Relaxed structures from a DFT study of SiBr2Cl2 adsorbed on Si-terminated C49-TiSi2(021) (axes a < c < b)

They can include metastable forms and reference structures, such as a clean host or a free molecule. Learned potentials proposed many of the starting structures, and made any amorphous part.

A slab (Br2Cl2Si61Ti30), relaxed in rev-vdW-DF2 with the first 50 atoms held:
95
Lattice="11.7086 0 0 -1.6479 11.592 0 0 0 27.5" pbc="T T F"
Si 1.822 2.099 6
Si 10.859 4.418 6
Si 8.188 6.736 6
Si 5.517 9.055 6
Si 2.845 11.373 6
Si 8.806 2.053 6.371
Si 6.135 4.371 6.371
Si 3.464 6.689 6.371
Si 0.793 9.008 6.371
Si 9.83 11.326 6.371
Ti 7.108 0.096 7.026
Ti 4.437 2.414 7.026
Ti 1.766 4.732 7.026
Ti -0.906 7.051 7.026
Ti 8.132 9.369 7.026
Ti 11.299 2.226 7.299
Ti 8.627 4.544 7.299
Ti 5.956 6.863 7.299
Ti 3.285 9.181 7.299
Ti 0.614 11.499 7.299
Si 9.6 0.269 7.954
Si 6.929 2.587 7.954
Si 4.258 4.906 7.954
Si 1.586 7.224 7.954
Si -1.085 9.543 7.954
Si 4.876 0.222 8.325
Si 2.205 2.541 8.325
Si -0.466 4.859 8.325
Si 8.571 7.177 8.325
Si 5.9 9.496 8.325
Si 0.732 0.844 9.162
Si 9.77 3.162 9.162
Si 7.098 5.481 9.162
Si 4.427 7.799 9.162
Si 1.756 10.117 9.162
Si 7.717 0.797 9.533
Si 5.045 3.115 9.533
Si 2.374 5.434 9.533
Si -0.297 7.752 9.533
Si 8.74 10.07 9.533
Ti 3.347 1.158 10.188
Ti 0.676 3.477 10.188
Ti 9.713 5.795 10.188
Ti 7.042 8.114 10.188
Ti 4.371 10.432 10.188
Ti 10.209 0.97 10.46
Ti 7.538 3.289 10.46
Ti 4.866 5.607 10.46
Ti 2.195 7.926 10.46
Ti -0.476 10.244 10.46
Si 5.843 1.338 11.136
Si 3.173 3.655 11.136
Si 0.502 5.973 11.135
Si 9.538 8.292 11.135
Si 6.867 10.611 11.136
Si 1.149 1.323 11.516
Si 10.187 3.642 11.516
Si 7.515 5.961 11.516
Si 4.843 8.279 11.515
Si 2.172 10.598 11.516
Si 8.716 1.948 12.328
Si 6.043 4.266 12.323
Si 3.373 6.585 12.327
Si 0.702 8.903 12.327
Si 9.739 11.221 12.327
Si 3.925 1.825 12.814
Si 1.254 4.143 12.812
Si 10.296 6.46 12.808
Si 7.617 8.781 12.815
Si 4.948 11.101 12.81
Ti 11.251 2.171 13.339
Ti 8.58 4.49 13.335
Ti 5.908 6.806 13.334
Ti 3.238 9.127 13.337
Ti 0.565 11.444 13.338
Ti 6.461 2.05 13.615
Ti 3.788 4.367 13.615
Ti 1.12 6.685 13.614
Ti 10.155 9.002 13.613
Ti 7.484 11.322 13.615
Si 8.491 7.075 14.349
Si 4.795 0.128 14.368
Si 2.121 2.446 14.367
Si -0.545 4.764 14.369
Si 5.81 9.406 14.364
Si 8.888 2.145 14.644
Si 6.212 4.466 14.64
Si 3.546 6.783 14.644
Si 0.874 9.101 14.643
Si 9.909 11.415 14.644
Br 8.275 4.753 17.817
Cl 10.61 7.319 17.79
Br 7.256 8.226 17.83
Si 8.781 6.789 18.523
Cl 8.851 6.793 20.562

A slab (Br2Cl2Si61Ti30), relaxed in rev-vdW-DF2 with the first 50 atoms held:
95
Lattice="11.7086 0 0 -1.6479 11.592 0 0 0 27.5" pbc="T T F"
Si 1.822 2.099 6
Si 10.859 4.418 6
Si 8.188 6.736 6
Si 5.517 9.055 6
Si 2.845 11.373 6
Si 8.806 2.053 6.371
Si 6.135 4.371 6.371
Si 3.464 6.689 6.371
Si 0.793 9.008 6.371
Si 9.83 11.326 6.371
Ti 7.108 0.096 7.026
Ti 4.437 2.414 7.026
Ti 1.766 4.732 7.026
Ti -0.906 7.051 7.026
Ti 8.132 9.369 7.026
Ti 11.299 2.226 7.299
Ti 8.627 4.544 7.299
Ti 5.956 6.863 7.299
Ti 3.285 9.181 7.299
Ti 0.614 11.499 7.299
Si 9.6 0.269 7.954
Si 6.929 2.587 7.954
Si 4.258 4.906 7.954
Si 1.586 7.224 7.954
Si -1.085 9.543 7.954
Si 4.876 0.222 8.325
Si 2.205 2.541 8.325
Si -0.466 4.859 8.325
Si 8.571 7.177 8.325
Si 5.9 9.496 8.325
Si 0.732 0.844 9.162
Si 9.77 3.162 9.162
Si 7.098 5.481 9.162
Si 4.427 7.799 9.162
Si 1.756 10.117 9.162
Si 7.717 0.797 9.533
Si 5.045 3.115 9.533
Si 2.374 5.434 9.533
Si -0.297 7.752 9.533
Si 8.74 10.07 9.533
Ti 3.347 1.158 10.188
Ti 0.676 3.477 10.188
Ti 9.713 5.795 10.188
Ti 7.042 8.114 10.188
Ti 4.371 10.432 10.188
Ti 10.209 0.97 10.46
Ti 7.538 3.289 10.46
Ti 4.866 5.607 10.46
Ti 2.195 7.926 10.46
Ti -0.476 10.244 10.46
Si 5.843 1.338 11.134
Si 3.172 3.657 11.135
Si 0.502 5.973 11.135
Si 9.539 8.292 11.135
Si 6.867 10.61 11.135
Si 1.148 1.324 11.516
Si 10.186 3.642 11.517
Si 7.516 5.961 11.516
Si 4.844 8.279 11.516
Si 2.172 10.598 11.515
Si 8.715 1.947 12.327
Si 6.045 4.267 12.327
Si 3.372 6.585 12.325
Si 0.702 8.903 12.328
Si 9.739 11.221 12.327
Si 3.924 1.827 12.808
Si 1.253 4.143 12.814
Si 10.293 6.462 12.809
Si 7.623 8.778 12.81
Si 4.946 11.1 12.812
Ti 11.25 2.17 13.339
Ti 8.579 4.49 13.34
Ti 5.907 6.808 13.336
Ti 3.237 9.124 13.334
Ti 0.567 11.444 13.339
Ti 6.46 2.048 13.614
Ti 3.789 4.367 13.614
Ti 1.118 6.685 13.615
Ti 10.157 9.003 13.614
Ti 7.483 11.32 13.614
Si 5.815 9.398 14.347
Si 4.787 0.136 14.362
Si 2.123 2.445 14.367
Si -0.551 4.765 14.366
Si 8.497 7.081 14.365
Si 8.885 2.143 14.644
Si 6.214 4.461 14.644
Si 3.542 6.782 14.643
Si 0.874 9.1 14.645
Si 9.911 11.418 14.643
Br 6.241 7.181 17.692
Br 3.897 9.933 17.796
Cl 7.327 10.473 17.948
Si 5.846 9.191 18.524
Cl 5.819 9.079 20.56

A slab (Br2Cl2Si61Ti30), relaxed in rev-vdW-DF2 with the first 50 atoms held:
95
Lattice="11.7086 0 0 -1.6479 11.592 0 0 0 27.5" pbc="T T F"
Si 1.822 2.099 6
Si 10.859 4.418 6
Si 8.188 6.736 6
Si 5.517 9.055 6
Si 2.845 11.373 6
Si 8.806 2.053 6.371
Si 6.135 4.371 6.371
Si 3.464 6.689 6.371
Si 0.793 9.008 6.371
Si 9.83 11.326 6.371
Ti 7.108 0.096 7.026
Ti 4.437 2.414 7.026
Ti 1.766 4.732 7.026
Ti -0.906 7.051 7.026
Ti 8.132 9.369 7.026
Ti 11.299 2.226 7.299
Ti 8.627 4.544 7.299
Ti 5.956 6.863 7.299
Ti 3.285 9.181 7.299
Ti 0.614 11.499 7.299
Si 9.6 0.269 7.954
Si 6.929 2.587 7.954
Si 4.258 4.906 7.954
Si 1.586 7.224 7.954
Si -1.085 9.543 7.954
Si 4.876 0.222 8.325
Si 2.205 2.541 8.325
Si -0.466 4.859 8.325
Si 8.571 7.177 8.325
Si 5.9 9.496 8.325
Si 0.732 0.844 9.162
Si 9.77 3.162 9.162
Si 7.098 5.481 9.162
Si 4.427 7.799 9.162
Si 1.756 10.117 9.162
Si 7.717 0.797 9.533
Si 5.045 3.115 9.533
Si 2.374 5.434 9.533
Si -0.297 7.752 9.533
Si 8.74 10.07 9.533
Ti 3.347 1.158 10.188
Ti 0.676 3.477 10.188
Ti 9.713 5.795 10.188
Ti 7.042 8.114 10.188
Ti 4.371 10.432 10.188
Ti 10.209 0.97 10.46
Ti 7.538 3.289 10.46
Ti 4.866 5.607 10.46
Ti 2.195 7.926 10.46
Ti -0.476 10.244 10.46
Si 5.844 1.338 11.136
Si 3.172 3.657 11.136
Si 0.502 5.973 11.136
Si 9.54 8.292 11.135
Si 6.866 10.61 11.135
Si 1.149 1.324 11.516
Si 10.186 3.642 11.516
Si 7.516 5.96 11.516
Si 4.844 8.279 11.516
Si 2.172 10.597 11.515
Si 8.715 1.947 12.327
Si 6.044 4.266 12.327
Si 3.372 6.584 12.323
Si 0.702 8.903 12.327
Si 9.74 11.222 12.327
Si 3.925 1.827 12.811
Si 1.254 4.143 12.814
Si 10.291 6.462 12.812
Si 7.625 8.778 12.808
Si 4.946 11.099 12.815
Ti 11.251 2.171 13.338
Ti 8.579 4.489 13.339
Ti 5.909 6.809 13.335
Ti 3.237 9.124 13.334
Ti 0.567 11.445 13.338
Ti 6.461 2.048 13.615
Ti 3.79 4.369 13.615
Ti 1.117 6.686 13.616
Ti 10.157 9.003 13.614
Ti 7.484 11.32 13.612
Si 5.82 9.393 14.349
Si 4.787 0.132 14.365
Si 2.123 2.446 14.368
Si -0.55 4.765 14.367
Si 8.492 7.082 14.368
Si 8.886 2.141 14.644
Si 6.216 4.463 14.644
Si 3.541 6.784 14.64
Si 0.874 9.101 14.644
Si 9.911 11.419 14.643
Br 5.633 6.998 17.798
Cl 7.925 9.601 17.795
Br 4.556 10.454 17.832
Si 6.103 9.037 18.52
Cl 6.166 9.027 20.559

A slab (Br2Cl2Si61Ti30), relaxed in rev-vdW-DF2 with the first 50 atoms held:
95
Lattice="11.7086 0 0 -1.6479 11.592 0 0 0 27.5" pbc="T T F"
Si 1.822 2.099 6
Si 10.859 4.418 6
Si 8.188 6.736 6
Si 5.517 9.055 6
Si 2.845 11.373 6
Si 8.806 2.053 6.371
Si 6.135 4.371 6.371
Si 3.464 6.689 6.371
Si 0.793 9.008 6.371
Si 9.83 11.326 6.371
Ti 7.108 0.096 7.026
Ti 4.437 2.414 7.026
Ti 1.766 4.732 7.026
Ti -0.906 7.051 7.026
Ti 8.132 9.369 7.026
Ti 11.299 2.226 7.299
Ti 8.627 4.544 7.299
Ti 5.956 6.863 7.299
Ti 3.285 9.181 7.299
Ti 0.614 11.499 7.299
Si 9.6 0.269 7.954
Si 6.929 2.587 7.954
Si 4.258 4.906 7.954
Si 1.586 7.224 7.954
Si -1.085 9.543 7.954
Si 4.876 0.222 8.325
Si 2.205 2.541 8.325
Si -0.466 4.859 8.325
Si 8.571 7.177 8.325
Si 5.9 9.496 8.325
Si 0.732 0.844 9.162
Si 9.77 3.162 9.162
Si 7.098 5.481 9.162
Si 4.427 7.799 9.162
Si 1.756 10.117 9.162
Si 7.717 0.797 9.533
Si 5.045 3.115 9.533
Si 2.374 5.434 9.533
Si -0.297 7.752 9.533
Si 8.74 10.07 9.533
Ti 3.347 1.158 10.188
Ti 0.676 3.477 10.188
Ti 9.713 5.795 10.188
Ti 7.042 8.114 10.188
Ti 4.371 10.432 10.188
Ti 10.209 0.97 10.46
Ti 7.538 3.289 10.46
Ti 4.866 5.607 10.46
Ti 2.195 7.926 10.46
Ti -0.476 10.244 10.46
Si 5.843 1.338 11.135
Si 3.172 3.656 11.136
Si 0.502 5.974 11.136
Si 9.539 8.292 11.135
Si 6.867 10.61 11.135
Si 1.149 1.323 11.516
Si 10.187 3.642 11.516
Si 7.515 5.96 11.515
Si 4.844 8.28 11.516
Si 2.172 10.598 11.516
Si 8.716 1.948 12.327
Si 6.044 4.266 12.327
Si 3.373 6.583 12.323
Si 0.702 8.903 12.327
Si 9.738 11.221 12.327
Si 3.926 1.824 12.812
Si 1.254 4.142 12.814
Si 10.293 6.461 12.811
Si 7.621 8.777 12.815
Si 4.946 11.103 12.808
Ti 11.251 2.171 13.338
Ti 8.58 4.49 13.338
Ti 5.906 6.807 13.334
Ti 3.238 9.127 13.335
Ti 0.566 11.444 13.339
Ti 6.461 2.05 13.614
Ti 3.791 4.365 13.616
Ti 1.121 6.685 13.615
Ti 10.155 9.003 13.615
Ti 7.483 11.321 13.612
Si 5.809 9.403 14.348
Si 4.793 0.131 14.368
Si 2.124 2.444 14.367
Si -0.548 4.765 14.368
Si 8.494 7.077 14.365
Si 8.887 2.146 14.643
Si 6.216 4.465 14.644
Si 3.546 6.779 14.64
Si 0.872 9.101 14.644
Si 9.907 11.417 14.644
Br 6.95 8.239 17.843
Br 3.395 8.917 17.785
Cl 5.723 11.49 17.802
Si 5.362 9.616 18.521
Cl 5.332 9.674 20.56

A slab (Br2Cl2Si61Ti30), relaxed in rev-vdW-DF2 with the first 50 atoms held:
95
Lattice="11.7086 0 0 -1.6479 11.592 0 0 0 27.5" pbc="T T F"
Si 1.822 2.099 6
Si 10.859 4.418 6
Si 8.188 6.736 6
Si 5.517 9.055 6
Si 2.845 11.373 6
Si 8.806 2.053 6.371
Si 6.135 4.371 6.371
Si 3.464 6.689 6.371
Si 0.793 9.008 6.371
Si 9.83 11.326 6.371
Ti 7.108 0.096 7.026
Ti 4.437 2.414 7.026
Ti 1.766 4.732 7.026
Ti -0.906 7.051 7.026
Ti 8.132 9.369 7.026
Ti 11.299 2.226 7.299
Ti 8.627 4.544 7.299
Ti 5.956 6.863 7.299
Ti 3.285 9.181 7.299
Ti 0.614 11.499 7.299
Si 9.6 0.269 7.954
Si 6.929 2.587 7.954
Si 4.258 4.906 7.954
Si 1.586 7.224 7.954
Si -1.085 9.543 7.954
Si 4.876 0.222 8.325
Si 2.205 2.541 8.325
Si -0.466 4.859 8.325
Si 8.571 7.177 8.325
Si 5.9 9.496 8.325
Si 0.732 0.844 9.162
Si 9.77 3.162 9.162
Si 7.098 5.481 9.162
Si 4.427 7.799 9.162
Si 1.756 10.117 9.162
Si 7.717 0.797 9.533
Si 5.045 3.115 9.533
Si 2.374 5.434 9.533
Si -0.297 7.752 9.533
Si 8.74 10.07 9.533
Ti 3.347 1.158 10.188
Ti 0.676 3.477 10.188
Ti 9.713 5.795 10.188
Ti 7.042 8.114 10.188
Ti 4.371 10.432 10.188
Ti 10.209 0.97 10.46
Ti 7.538 3.289 10.46
Ti 4.866 5.607 10.46
Ti 2.195 7.926 10.46
Ti -0.476 10.244 10.46
Si 5.843 1.338 11.136
Si 3.173 3.655 11.136
Si 0.502 5.973 11.135
Si 9.538 8.292 11.135
Si 6.867 10.611 11.135
Si 1.149 1.323 11.516
Si 10.187 3.642 11.516
Si 7.515 5.961 11.516
Si 4.843 8.279 11.515
Si 2.172 10.598 11.516
Si 8.716 1.948 12.328
Si 6.043 4.266 12.324
Si 3.373 6.585 12.327
Si 0.702 8.903 12.327
Si 9.739 11.221 12.327
Si 3.925 1.825 12.814
Si 1.254 4.143 12.812
Si 10.296 6.459 12.808
Si 7.617 8.781 12.816
Si 4.948 11.101 12.81
Ti 11.251 2.171 13.339
Ti 8.58 4.49 13.335
Ti 5.908 6.806 13.334
Ti 3.238 9.127 13.337
Ti 0.565 11.444 13.338
Ti 6.461 2.05 13.615
Ti 3.789 4.367 13.616
Ti 1.12 6.685 13.614
Ti 10.155 9.002 13.613
Ti 7.484 11.322 13.615
Si 8.491 7.075 14.349
Si 4.795 0.128 14.367
Si 2.121 2.446 14.367
Si -0.546 4.764 14.369
Si 5.809 9.407 14.364
Si 8.888 2.145 14.644
Si 6.213 4.466 14.64
Si 3.546 6.783 14.644
Si 0.874 9.101 14.642
Si 9.909 11.415 14.644
Br 8.324 4.791 17.807
Cl 10.62 7.392 17.793
Br 7.252 8.249 17.817
Si 8.795 6.834 18.517
Cl 8.854 6.838 20.556
